Relaxed structures: CaIr2In7

In CaIr2In7, every In atom was replaced by Al, Sn or Pb. Each began in the structure of CaIr2In7, and the atoms and the lattice relaxed within its symmetry.

CaIr2In7 (I4/mmm), relaxed in PBEsol:
{"group": "I4/mmm", "cell": {"a": 4.557, "c": 21.499}, "sites": [["Ca", "2a", 0, 0, 0], ["In", "2b", 0, 0, 0.5], ["In", "4d", 0, 0.5, 0.25], ["In", "8g", 0, 0.5, 0.1069], ["Ir", "4e", 0, 0, 0.1744]]}

CaIr2In7 (I4/mmm), relaxed in r2SCAN+rVV10+SOC:
{"group": "I4/mmm", "cell": {"a": 4.57, "c": 21.482}, "sites": [["Ca", "2a", 0, 0, 0], ["In", "2b", 0, 0, 0.5], ["In", "4d", 0, 0.5, 0.25], ["In", "8g", 0, 0.5, 0.1072], ["Ir", "4e", 0, 0, 0.1738]]}

CaIr2In7 (I4/mmm), relaxed in HSE12s:
{"group": "I4/mmm", "cell": {"a": 4.589, "c": 21.638}, "sites": [["Ca", "2a", 0, 0, 0], ["In", "2b", 0, 0, 0.5], ["In", "4d", 0, 0.5, 0.25], ["In", "8g", 0, 0.5, 0.1085], ["Ir", "4e", 0, 0, 0.1736]]}

CaIr2In7 (I4/mmm), relaxed in HSE06:
{"group": "I4/mmm", "cell": {"a": 4.592, "c": 21.654}, "sites": [["Ca", "2a", 0, 0, 0], ["In", "2b", 0, 0, 0.5], ["In", "4d", 0, 0.5, 0.25], ["In", "8g", 0, 0.5, 0.1082], ["Ir", "4e", 0, 0, 0.1735]]}

CaIr2Al7 (I4/mmm), relaxed in PBEsol:
{"group": "I4/mmm", "cell": {"a": 4.226, "c": 19.803}, "sites": [["Al", "2b", 0, 0, 0.5], ["Al", "4d", 0, 0.5, 0.25], ["Al", "8g", 0, 0.5, 0.1081], ["Ca", "2a", 0, 0, 0], ["Ir", "4e", 0, 0, 0.1727]]}

CaIr2Al7 (I4/mmm), relaxed in r2SCAN+rVV10+SOC:
{"group": "I4/mmm", "cell": {"a": 4.24, "c": 19.718}, "sites": [["Al", "2b", 0, 0, 0.5], ["Al", "4d", 0, 0.5, 0.25], ["Al", "8g", 0, 0.5, 0.1085], ["Ca", "2a", 0, 0, 0], ["Ir", "4e", 0, 0, 0.1721]]}

CaIr2Sn7 (I4/mmm), relaxed in PBEsol:
{"group": "I4/mmm", "cell": {"a": 4.57, "c": 22.006}, "sites": [["Ca", "2a", 0, 0, 0], ["Ir", "4e", 0, 0, 0.1784], ["Sn", "2b", 0, 0, 0.5], ["Sn", "4d", 0, 0.5, 0.25], ["Sn", "8g", 0, 0.5, 0.1092]]}

CaIr2Sn7 (I4/mmm), relaxed in r2SCAN+rVV10+SOC:
{"group": "I4/mmm", "cell": {"a": 4.566, "c": 22.146}, "sites": [["Ca", "2a", 0, 0, 0], ["Ir", "4e", 0, 0, 0.1792], ["Sn", "2b", 0, 0, 0.5], ["Sn", "4d", 0, 0.5, 0.25], ["Sn", "8g", 0, 0.5, 0.11]]}

CaIr2Pb7 (I4/mmm), relaxed in PBEsol:
{"group": "I4/mmm", "cell": {"a": 4.751, "c": 22.688}, "sites": [["Ca", "2a", 0, 0, 0], ["Ir", "4e", 0, 0, 0.177], ["Pb", "2b", 0, 0, 0.5], ["Pb", "4d", 0, 0.5, 0.25], ["Pb", "8g", 0, 0.5, 0.1081]]}

CaIr2Pb7 (I4/mmm), relaxed in r2SCAN+rVV10+SOC:
{"group": "I4/mmm", "cell": {"a": 4.734, "c": 22.916}, "sites": [["Ca", "2a", 0, 0, 0], ["Ir", "4e", 0, 0, 0.1779], ["Pb", "2b", 0, 0, 0.5], ["Pb", "4d", 0, 0.5, 0.25], ["Pb", "8g", 0, 0.5, 0.1092]]}

CaIr2Pb7 (I4/mmm), relaxed in HSE12s:
{"group": "I4/mmm", "cell": {"a": 4.748, "c": 22.992}, "sites": [["Ca", "2a", 0, 0, 0], ["Ir", "4e", 0, 0, 0.1787], ["Pb", "2b", 0, 0, 0.5], ["Pb", "4d", 0, 0.5, 0.25], ["Pb", "8g", 0, 0.5, 0.1103]]}

CaIr2Pb7 (I4/mmm), relaxed in HSE06:
{"group": "I4/mmm", "cell": {"a": 4.76, "c": 22.935}, "sites": [["Ca", "2a", 0, 0, 0], ["Ir", "4e", 0, 0, 0.1782], ["Pb", "2b", 0, 0, 0.5], ["Pb", "4d", 0, 0.5, 0.25], ["Pb", "8g", 0, 0.5, 0.1097]]}

CaIr2Pb7 (I4/mmm), held on the lattice of CaIr2In7, relaxed in r2SCAN:
{"group": "I4/mmm", "cell": {"a": 4.587, "c": 21.655}, "sites": [["Ca", "2a", 0, 0, 0], ["Ir", "4e", 0, 0, 0.1758], ["Pb", "2b", 0, 0, 0.5], ["Pb", "4d", 0, 0.5, 0.25], ["Pb", "8g", 0, 0.5, 0.105]]}

CaIr2Pb7 (I4/mmm), held on the lattice of CaIr2In7, relaxed in PBEsol:
{"group": "I4/mmm", "cell": {"a": 4.557, "c": 21.499}, "sites": [["Ca", "2a", 0, 0, 0], ["Ir", "4e", 0, 0, 0.1754], ["Pb", "2b", 0, 0, 0.5], ["Pb", "4d", 0, 0.5, 0.25], ["Pb", "8g", 0, 0.5, 0.1044]]}

CaIr2Pb7 (I4/mmm), held on the lattice of CaIr2In7, relaxed in r2SCAN+rVV10+SOC:
{"group": "I4/mmm", "cell": {"a": 4.57, "c": 21.476}, "sites": [["Ca", "2a", 0, 0, 0], ["Ir", "4e", 0, 0, 0.1757], ["Pb", "2b", 0, 0, 0.5], ["Pb", "4d", 0, 0.5, 0.25], ["Pb", "8g", 0, 0.5, 0.1049]]}
